Relaxed structures: MgTiO3

A uniaxial stress strained MgTiO3 along [1-100]. Positive strain is tensile. The atoms and the rest of the lattice relaxed, so that the only stress is the imposed one.

MgTiO3 (R3c), +0.75% uniaxial strain along [1-100], relaxed in HSE06:
{"group": "Cc", "cell": {"a": 8.83, "b": 5.046, "c": 5.419, "beta": 122.71}, "sites": [["Mg", "4a", 0.2497, 0.2494, 0.5001], ["O", "4a", 0.0021, 0.0737, 0.3239], ["O", "4a", 0.1969, 0.3785, 0.8234], ["O", "4a", 0.3739, 0.0549, 0.3234], ["Ti", "4a", 0.4658, 0.2491, 0.1445]]}

MgTiO3 (R3c), +0.75% uniaxial strain along [1-100], relaxed in PBEsol:
{"group": "Cc", "cell": {"a": 8.847, "b": 5.056, "c": 5.42, "beta": 122.79}, "sites": [["Mg", "4a", 0.2506, 0.2494, 0.5008], ["O", "4a", 0.1261, 0.0546, 0.6762], ["O", "4a", 0.3025, 0.3782, 0.1761], ["O", "4a", 0.498, 0.0742, 0.6758], ["Ti", "4a", 0.0344, 0.2491, 0.856]]}

MgTiO3 (R3c), +0.75% uniaxial strain along [1-100], relaxed in r2SCAN:
{"group": "Cc", "cell": {"a": 8.846, "b": 5.056, "c": 5.433, "beta": 122.7}, "sites": [["Mg", "4a", 0.2497, 0.2494, 0.4983], ["O", "4a", 0.1275, 0.0555, 0.6772], ["O", "4a", 0.3028, 0.3804, 0.1773], ["O", "4a", 0.4973, 0.0752, 0.6769], ["Ti", "4a", 0.0342, 0.2491, 0.8551]]}

MgTiO3 (R3c), +1.5% uniaxial strain along [1-100], relaxed in HSE06:
{"group": "Cc", "cell": {"a": 8.896, "b": 5.033, "c": 5.416, "beta": 122.81}, "sites": [["Mg", "4a", 0.2493, 0.2487, 0.4995], ["O", "4a", 0.0019, 0.0735, 0.3245], ["O", "4a", 0.1964, 0.3784, 0.8231], ["O", "4a", 0.374, 0.0548, 0.3233], ["Ti", "4a", 0.4669, 0.2481, 0.1448]]}

MgTiO3 (R3c), +1.5% uniaxial strain along [1-100], relaxed in PBEsol:
{"group": "Cc", "cell": {"a": 8.912, "b": 5.042, "c": 5.418, "beta": 122.89}, "sites": [["Mg", "4a", 0.251, 0.2487, 0.5013], ["O", "4a", 0.126, 0.0547, 0.6763], ["O", "4a", 0.3029, 0.3779, 0.1761], ["O", "4a", 0.4983, 0.0742, 0.6755], ["Ti", "4a", 0.0333, 0.2482, 0.8556]]}

MgTiO3 (R3c), +1.5% uniaxial strain along [1-100], relaxed in r2SCAN:
{"group": "Cc", "cell": {"a": 8.912, "b": 5.043, "c": 5.431, "beta": 122.81}, "sites": [["Mg", "4a", 0.2502, 0.2488, 0.4989], ["O", "4a", 0.1274, 0.0555, 0.6773], ["O", "4a", 0.3032, 0.3803, 0.1775], ["O", "4a", 0.4976, 0.0751, 0.6763], ["Ti", "4a", 0.0332, 0.2482, 0.8548]]}

MgTiO3 (R3c), +2.25% uniaxial strain along [1-100], relaxed in HSE06:
{"group": "Cc", "cell": {"a": 8.961, "b": 5.018, "c": 5.413, "beta": 122.84}, "sites": [["Mg", "4a", 0.249, 0.248, 0.4992], ["O", "4a", 0.0015, 0.0735, 0.3248], ["O", "4a", 0.1958, 0.3784, 0.8229], ["O", "4a", 0.374, 0.0546, 0.3232], ["Ti", "4a", 0.4682, 0.247, 0.1452]]}

MgTiO3 (R3c), +2.25% uniaxial strain along [1-100], relaxed in PBEsol:
{"group": "Cc", "cell": {"a": 8.978, "b": 5.028, "c": 5.415, "beta": 122.96}, "sites": [["Mg", "4a", 0.2486, 0.248, 0.4983], ["O", "4a", 0.0014, 0.0742, 0.3249], ["O", "4a", 0.1967, 0.3778, 0.8238], ["O", "4a", 0.374, 0.0548, 0.3236], ["Ti", "4a", 0.4678, 0.2472, 0.1447]]}

MgTiO3 (R3c), +2.25% uniaxial strain along [1-100], relaxed in r2SCAN:
{"group": "Cc", "cell": {"a": 8.978, "b": 5.029, "c": 5.428, "beta": 122.88}, "sites": [["Mg", "4a", 0.2494, 0.2482, 0.5007], ["O", "4a", 0.0021, 0.0752, 0.3239], ["O", "4a", 0.1962, 0.3801, 0.8224], ["O", "4a", 0.3727, 0.0555, 0.3226], ["Ti", "4a", 0.468, 0.2472, 0.1456]]}

MgTiO3 (R3c), +2.25% uniaxial strain along [1-100], other dimensions held, relaxed in HSE06:
{"group": "Cc", "cell": {"a": 8.961, "b": 5.06, "c": 5.457, "beta": 123.19}, "sites": [["Mg", "4a", 0.2508, 0.2489, 0.5005], ["O", "4a", 0.1253, 0.055, 0.6772], ["O", "4a", 0.3038, 0.3775, 0.1772], ["O", "4a", 0.4985, 0.0722, 0.676], ["Ti", "4a", 0.0332, 0.2481, 0.8539]]}

MgTiO3 (R3c), +2.25% uniaxial strain along [1-100], other dimensions held, relaxed in PBEsol:
{"group": "Cc", "cell": {"a": 8.978, "b": 5.07, "c": 5.458, "beta": 123.25}, "sites": [["Mg", "4a", 0.2511, 0.2488, 0.5014], ["O", "4a", 0.1253, 0.0549, 0.6766], ["O", "4a", 0.3032, 0.377, 0.1766], ["O", "4a", 0.4986, 0.0728, 0.6756], ["Ti", "4a", 0.0334, 0.2482, 0.8544]]}

MgTiO3 (R3c), +2.25% uniaxial strain along [1-100], other dimensions held, relaxed in r2SCAN:
{"group": "Cc", "cell": {"a": 8.977, "b": 5.069, "c": 5.471, "beta": 123.16}, "sites": [["Mg", "4a", 0.2503, 0.2489, 0.499], ["O", "4a", 0.1267, 0.0557, 0.6777], ["O", "4a", 0.3035, 0.3793, 0.1778], ["O", "4a", 0.4979, 0.0738, 0.6767], ["Ti", "4a", 0.0332, 0.2482, 0.8536]]}
